Relaxed structures: Fm-3m CaSe(100) on Amm2 La4O4Se3(010)

6 cells of CaSe(100) on 1 of La4O4Se3(010), with [011] along [100]; the film is strained by +4.8% and +1.9% in the plane and −1.1% along its normal. The learned potential PET-MAD placed the film on the substrate, for up to three pairs of terminations. DFT then relaxed up to 6 Å on each side of the interface, with the rest of the substrate held and the rest of the film rigid, and the same atoms of each slab alone.

The interface (42 Ca, 36 La, 36 O and 69 Se atoms), relaxed in r2SCAN+rVV10:
183
Lattice="8.5344 0 0 0 13.1573 0 0 0 50.4" pbc="T T F"
La 0.006 12.529 6.906
O 8.532 5.401 6.995
Se 3.048 8.291 6.952
Se 5.515 8.283 6.957
La 2.049 4.405 7.091
La 6.482 4.397 7.093
Se 0.013 9.239 7.132
O 2.186 11.994 7.052
O 6.359 11.989 7.053
La 4.274 12.776 7.142
O 4.268 4.882 7.152
Se 0.011 2.255 8.444
Se 3.037 1.928 8.861
Se 5.521 1.923 8.862
La 8.53 6.732 8.929
O 2.047 5.435 9.041
O 6.482 5.431 9.043
La 4.266 6.461 9.014
La 2.053 10.538 8.981
La 6.491 10.536 8.979
O 4.271 11.6 9.036
O 0.003 11.895 9.02
O 8.533 5.408 11.013
O 2.086 11.971 11.032
O 6.453 11.97 11.032
La 4.269 12.916 11.046
La 0.001 13.124 10.984
La 2.017 4.146 11.051
La 6.515 4.146 11.051
O 4.265 5.027 11.06
Se 3.018 8.442 11.118
Se 5.523 8.439 11.119
Se 0.002 9.03 11.111
Se 3.024 1.865 13.06
Se 5.511 1.865 13.06
Se 0 2.5 13.06
O 2.08 5.397 13.06
O 6.454 5.397 13.06
La 4.267 6.339 13.06
La 0 6.579 13.06
La 2.019 10.715 13.06
La 6.515 10.715 13.06
O 4.267 11.626 13.06
O 0 12.015 13.06
La 0 0 15.106
La 2.019 4.137 15.106
La 6.515 4.137 15.106
O 4.267 5.048 15.106
O 0 5.436 15.106
Se 3.024 8.444 15.106
Se 5.511 8.444 15.106
Se 0 9.078 15.106
O 2.08 11.976 15.106
O 6.454 11.976 15.106
La 4.267 12.917 15.106
Se 3.024 1.865 17.152
Se 5.511 1.865 17.152
Se 0 2.5 17.152
O 2.08 5.397 17.152
O 6.454 5.397 17.152
La 4.267 6.339 17.152
La 0 6.579 17.152
La 2.019 10.715 17.152
La 6.515 10.715 17.152
O 4.267 11.626 17.152
O 0 12.015 17.152
La 1.921 4.192 19.203
La 6.399 4.167 19.187
O 4.149 5.089 19.216
O 8.413 5.441 19.246
Se 2.972 8.458 19.173
Se 5.563 8.483 19.201
Se 0 8.968 19.189
O 2.2 11.929 19.183
O 6.573 11.997 19.228
La 4.36 12.906 19.192
La 0.142 13.15 19.186
Se 2.708 1.861 21.218
Se 5.331 1.96 21.166
Se 8.249 2.344 21.233
La 2.275 10.649 21.228
O 6.193 5.312 21.291
O 1.838 5.422 21.314
La 4.066 6.37 21.343
La 6.802 10.711 21.258
O 4.493 11.671 21.285
O 0.285 11.985 21.257
La 8.219 6.536 21.406
Se 5.94 8.481 23.037
Se 0.386 8.962 23.025
La 0.53 0.069 23.209
La 6.049 4.049 23.248
La 1.691 4.099 23.188
Se 3.385 8.639 23.151
La 4.734 12.949 23.244
O 3.882 4.82 23.346
O 8.12 4.983 23.5
O 6.957 12.532 23.618
O 2.6 12.536 23.757
Se 5.173 2.057 25.636
Ca 7.397 8.793 25.636
Se 0.928 2.151 25.665
Ca 3.579 4.591 26.029
Ca 7.876 4.672 26.044
Se 5.639 6.429 26.003
Se 1.409 6.49 25.975
Ca 3.02 8.892 25.963
Se 5.052 10.986 25.984
Ca 7.126 12.914 26.01
Se 0.781 10.997 26.082
Ca 2.835 12.952 26.059
Ca 5.305 2.159 28.845
Se 7.448 8.74 28.826
Se 3.129 0.016 28.906
Se 7.386 0.021 28.886
Ca 1.038 2.168 28.857
Se 3.234 4.318 28.872
Se 7.512 4.32 28.881
Ca 1.112 6.592 28.879
Ca 5.399 6.581 28.877
Se 3.186 8.755 28.887
Ca 0.961 10.925 28.918
Ca 5.273 10.914 28.88
Se 1.048 2.173 31.798
Se 5.315 2.173 31.798
Ca 3.182 4.366 31.798
Ca 7.449 4.366 31.798
Se 1.048 6.559 31.798
Se 5.315 6.559 31.798
Ca 3.182 8.752 31.798
Ca 7.449 8.752 31.798
Se 1.048 10.945 31.798
Se 5.315 10.945 31.798
Ca 3.182 13.138 31.798
Ca 7.449 13.138 31.798
Ca 1.048 2.173 34.727
Ca 5.315 2.173 34.727
Se 3.182 4.366 34.727
Se 7.449 4.366 34.727
Ca 1.048 6.559 34.727
Ca 5.315 6.559 34.727
Se 3.182 8.752 34.727
Se 7.449 8.752 34.727
Ca 1.048 10.945 34.727
Ca 5.315 10.945 34.727
Se 3.182 13.138 34.727
Se 7.449 13.138 34.727
Se 1.048 2.173 37.656
Se 5.315 2.173 37.656
Ca 3.182 4.366 37.656
Ca 7.449 4.366 37.656
Se 1.048 6.559 37.656
Se 5.315 6.559 37.656
Ca 3.182 8.752 37.656
Ca 7.449 8.752 37.656
Se 1.048 10.945 37.656
Se 5.315 10.945 37.656
Ca 3.182 13.138 37.656
Ca 7.449 13.138 37.656
Ca 1.052 2.174 40.606
Ca 5.319 2.174 40.606
Se 3.179 4.365 40.562
Se 7.446 4.365 40.562
Ca 1.052 6.56 40.606
Ca 5.319 6.56 40.606
Se 3.179 8.751 40.562
Se 7.446 8.751 40.562
Ca 1.052 10.946 40.606
Ca 5.319 10.946 40.606
Se 3.179 13.137 40.562
Se 7.446 13.137 40.562
Ca 3.183 4.365 43.425
Ca 7.451 4.365 43.425
Ca 3.183 8.751 43.425
Ca 7.451 8.751 43.425
Ca 3.183 13.136 43.425
Ca 7.451 13.136 43.425
Se 1.048 2.172 43.535
Se 5.315 2.172 43.535
Se 1.048 6.558 43.535
Se 5.315 6.558 43.535
Se 1.048 10.944 43.535
Se 5.315 10.944 43.535

The strained slab of Fm-3m CaSe(100) alone (42 Ca and 42 Se atoms), relaxed in r2SCAN+rVV10:
84
Lattice="8.5344 0 0 0 13.1573 0 0 0 30.72" pbc="T T F"
Se 1.048 2.207 6.552
Se 5.316 2.207 6.552
Se 1.048 6.593 6.552
Se 5.316 6.593 6.552
Se 1.048 10.979 6.552
Se 5.316 10.979 6.552
Ca 3.184 0.013 6.663
Ca 7.451 0.013 6.663
Ca 3.184 4.399 6.663
Ca 7.451 4.399 6.663
Ca 3.184 8.785 6.663
Ca 7.451 8.785 6.663
Se 3.181 0.015 9.525
Se 7.448 0.015 9.525
Ca 1.05 2.207 9.482
Ca 5.317 2.207 9.482
Se 3.181 4.401 9.525
Se 7.448 4.401 9.525
Ca 1.05 6.593 9.482
Ca 5.317 6.593 9.482
Se 3.181 8.787 9.525
Se 7.448 8.787 9.525
Ca 1.05 10.979 9.482
Ca 5.317 10.979 9.482
Ca 3.184 0.016 12.431
Ca 7.451 0.016 12.431
Se 1.05 2.209 12.431
Se 5.317 2.209 12.431
Ca 3.184 4.402 12.431
Ca 7.451 4.402 12.431
Se 1.05 6.595 12.431
Se 5.317 6.595 12.431
Ca 3.184 8.787 12.431
Ca 7.451 8.787 12.431
Se 1.05 10.98 12.431
Se 5.317 10.98 12.431
Se 3.184 0.016 15.36
Se 7.451 0.016 15.36
Ca 1.05 2.209 15.36
Ca 5.317 2.209 15.36
Se 3.184 4.402 15.36
Se 7.451 4.402 15.36
Ca 1.05 6.595 15.36
Ca 5.317 6.595 15.36
Se 3.184 8.787 15.36
Se 7.451 8.787 15.36
Ca 1.05 10.98 15.36
Ca 5.317 10.98 15.36
Ca 3.184 0.016 18.288
Ca 7.451 0.016 18.288
Se 1.05 2.209 18.288
Se 5.317 2.209 18.288
Ca 3.184 4.402 18.288
Ca 7.451 4.402 18.288
Se 1.05 6.595 18.288
Se 5.317 6.595 18.288
Ca 3.184 8.787 18.288
Ca 7.451 8.787 18.288
Se 1.05 10.98 18.288
Se 5.317 10.98 18.288
Se 3.181 0.015 21.195
Se 7.448 0.015 21.195
Ca 1.053 2.21 21.239
Ca 5.321 2.21 21.239
Se 3.181 4.401 21.195
Se 7.448 4.401 21.195
Ca 1.053 6.596 21.239
Ca 5.321 6.596 21.239
Se 3.181 8.787 21.195
Se 7.448 8.787 21.195
Ca 1.053 10.981 21.239
Ca 5.321 10.981 21.239
Ca 3.185 0.014 24.057
Ca 7.453 0.014 24.057
Ca 3.185 4.4 24.057
Ca 7.453 4.4 24.057
Ca 3.185 8.786 24.057
Ca 7.453 8.786 24.057
Se 1.05 2.208 24.168
Se 5.317 2.208 24.168
Se 1.05 6.593 24.168
Se 5.317 6.593 24.168
Se 1.05 10.979 24.168
Se 5.317 10.979 24.168
